Relaxed structures: Pd4CuGaP

In Pd4CuGaP, every Cu atom was replaced by Zn, Ag or Au. Each began in the structure of Pd4CuGaP, and the atoms and the lattice relaxed within its symmetry.

Pd4CuGaP (P4/mmm), relaxed in PBEsol (our DFT code):
{"group": "P4/mmm", "cell": {"a": 3.894, "c": 6.509}, "sites": [["Cu", "1a", 0, 0, 0], ["Ga", "1c", 0.5, 0.5, 0], ["P", "1b", 0, 0, 0.5], ["Pd", "4i", 0, 0.5, 0.2804]]}

Pd4CuGaP (P4/mmm), relaxed in r2SCAN+D3(BJ) (our DFT code):
{"group": "P4/mmm", "cell": {"a": 3.902, "c": 6.491}, "sites": [["Cu", "1a", 0, 0, 0], ["Ga", "1c", 0.5, 0.5, 0], ["P", "1b", 0, 0, 0.5], ["Pd", "4i", 0, 0.5, 0.2791]]}

Pd4CuGaP (P4/mmm), relaxed in r2SCAN-L (VASP):
{"group": "P4/mmm", "cell": {"a": 3.953, "c": 6.583}, "sites": [["Cu", "1a", 0, 0, 0], ["Ga", "1c", 0.5, 0.5, 0], ["P", "1b", 0, 0, 0.5], ["Pd", "4i", 0, 0.5, 0.2782]]}

Pd4CuGaP (P4/mmm), relaxed in HSE06 (our DFT code):
{"group": "P4/mmm", "cell": {"a": 3.922, "c": 6.547}, "sites": [["Cu", "1a", 0, 0, 0], ["Ga", "1c", 0.5, 0.5, 0], ["P", "1b", 0, 0, 0.5], ["Pd", "4i", 0, 0.5, 0.2824]]}

Pd4ZnGaP (P4/mmm), relaxed in PBEsol (our DFT code):
{"group": "P4/mmm", "cell": {"a": 3.944, "c": 6.497}, "sites": [["Ga", "1c", 0.5, 0.5, 0], ["P", "1b", 0, 0, 0.5], ["Pd", "4i", 0, 0.5, 0.2797], ["Zn", "1a", 0, 0, 0]]}

Pd4ZnGaP (P4/mmm), relaxed in r2SCAN+D3(BJ) (our DFT code):
{"group": "P4/mmm", "cell": {"a": 3.986, "c": 6.376}, "sites": [["Ga", "1c", 0.5, 0.5, 0], ["P", "1b", 0, 0, 0.5], ["Pd", "4i", 0, 0.5, 0.2765], ["Zn", "1a", 0, 0, 0]]}

Pd4ZnGaP (P4/mmm), relaxed in r2SCAN-L (VASP):
{"group": "P4/mmm", "cell": {"a": 4.078, "c": 6.35}, "sites": [["Ga", "1c", 0.5, 0.5, 0], ["P", "1b", 0, 0, 0.5], ["Pd", "4i", 0, 0.5, 0.2737], ["Zn", "1a", 0, 0, 0]]}

Pd4ZnGaP (P4/mmm), relaxed in HSE06 (our DFT code):
{"group": "P4/mmm", "cell": {"a": 3.949, "c": 6.601}, "sites": [["Ga", "1c", 0.5, 0.5, 0], ["P", "1b", 0, 0, 0.5], ["Pd", "4i", 0, 0.5, 0.2817], ["Zn", "1a", 0, 0, 0]]}

Pd4AgGaP (P4/mmm), relaxed in PBEsol (our DFT code):
{"group": "P4/mmm", "cell": {"a": 3.922, "c": 6.752}, "sites": [["Ag", "1a", 0, 0, 0], ["Ga", "1c", 0.5, 0.5, 0], ["P", "1b", 0, 0, 0.5], ["Pd", "4i", 0, 0.5, 0.2921]]}

Pd4AgGaP (P4/mmm), relaxed in r2SCAN+D3(BJ) (our DFT code):
{"group": "P4/mmm", "cell": {"a": 3.93, "c": 6.749}, "sites": [["Ag", "1a", 0, 0, 0], ["Ga", "1c", 0.5, 0.5, 0], ["P", "1b", 0, 0, 0.5], ["Pd", "4i", 0, 0.5, 0.2913]]}

Pd4AgGaP (P4/mmm), relaxed in r2SCAN-L (VASP):
{"group": "P4/mmm", "cell": {"a": 3.984, "c": 6.838}, "sites": [["Ag", "1a", 0, 0, 0], ["Ga", "1c", 0.5, 0.5, 0], ["P", "1b", 0, 0, 0.5], ["Pd", "4i", 0, 0.5, 0.2908]]}

Pd4AgGaP (P4/mmm), relaxed in HSE06 (our DFT code):
{"group": "P4/mmm", "cell": {"a": 3.938, "c": 6.844}, "sites": [["Ag", "1a", 0, 0, 0], ["Ga", "1c", 0.5, 0.5, 0], ["P", "1b", 0, 0, 0.5], ["Pd", "4i", 0, 0.5, 0.2946]]}

Pd4AuGaP (P4/mmm), relaxed in PBEsol (our DFT code):
{"group": "P4/mmm", "cell": {"a": 3.911, "c": 6.832}, "sites": [["Au", "1a", 0, 0, 0], ["Ga", "1c", 0.5, 0.5, 0], ["P", "1b", 0, 0, 0.5], ["Pd", "4i", 0, 0.5, 0.2948]]}

Pd4AuGaP (P4/mmm), relaxed in r2SCAN+D3(BJ) (our DFT code):
{"group": "P4/mmm", "cell": {"a": 3.915, "c": 6.842}, "sites": [["Au", "1a", 0, 0, 0], ["Ga", "1c", 0.5, 0.5, 0], ["P", "1b", 0, 0, 0.5], ["Pd", "4i", 0, 0.5, 0.2943]]}

Pd4AuGaP (P4/mmm), relaxed in r2SCAN-L (VASP):
{"group": "P4/mmm", "cell": {"a": 3.967, "c": 6.939}, "sites": [["Au", "1a", 0, 0, 0], ["Ga", "1c", 0.5, 0.5, 0], ["P", "1b", 0, 0, 0.5], ["Pd", "4i", 0, 0.5, 0.2941]]}

Pd4AuGaP (P4/mmm), relaxed in HSE06 (our DFT code):
{"group": "P4/mmm", "cell": {"a": 3.923, "c": 6.908}, "sites": [["Au", "1a", 0, 0, 0], ["Ga", "1c", 0.5, 0.5, 0], ["P", "1b", 0, 0, 0.5], ["Pd", "4i", 0, 0.5, 0.2964]]}

Pd4AgGaP (P4/mmm), held on the lattice of Pd4CuGaP, relaxed in r2SCAN (our DFT code):
{"group": "P4/mmm", "cell": {"a": 3.923, "c": 6.535}, "sites": [["Ag", "1a", 0, 0, 0], ["Ga", "1c", 0.5, 0.5, 0], ["P", "1b", 0, 0, 0.5], ["Pd", "4i", 0, 0.5, 0.2891]]}

Pd4AgGaP (P4/mmm), held on the lattice of Pd4CuGaP, relaxed in PBEsol (our DFT code):
{"group": "P4/mmm", "cell": {"a": 3.894, "c": 6.509}, "sites": [["Ag", "1a", 0, 0, 0], ["Ga", "1c", 0.5, 0.5, 0], ["P", "1b", 0, 0, 0.5], ["Pd", "4i", 0, 0.5, 0.2896]]}

Pd4AgGaP (P4/mmm), held on the lattice of Pd4CuGaP, relaxed in r2SCAN+D3(BJ) (our DFT code):
{"group": "P4/mmm", "cell": {"a": 3.901, "c": 6.491}, "sites": [["Ag", "1a", 0, 0, 0], ["Ga", "1c", 0.5, 0.5, 0], ["P", "1b", 0, 0, 0.5], ["Pd", "4i", 0, 0.5, 0.2889]]}

Pd4AgGaP (P4/mmm), held on the lattice of Pd4CuGaP, relaxed in r2SCAN-L (VASP):
{"group": "P4/mmm", "cell": {"a": 3.953, "c": 6.583}, "sites": [["Ag", "1a", 0, 0, 0], ["Ga", "1c", 0.5, 0.5, 0], ["P", "1b", 0, 0, 0.5], ["Pd", "4i", 0, 0.5, 0.2885]]}

Pd4AgGaP (P4/mmm), held on the lattice of Pd4CuGaP, relaxed in HSE06 (our DFT code):
{"group": "P4/mmm", "cell": {"a": 3.923, "c": 6.546}, "sites": [["Ag", "1a", 0, 0, 0], ["Ga", "1c", 0.5, 0.5, 0], ["P", "1b", 0, 0, 0.5], ["Pd", "4i", 0, 0.5, 0.2909]]}
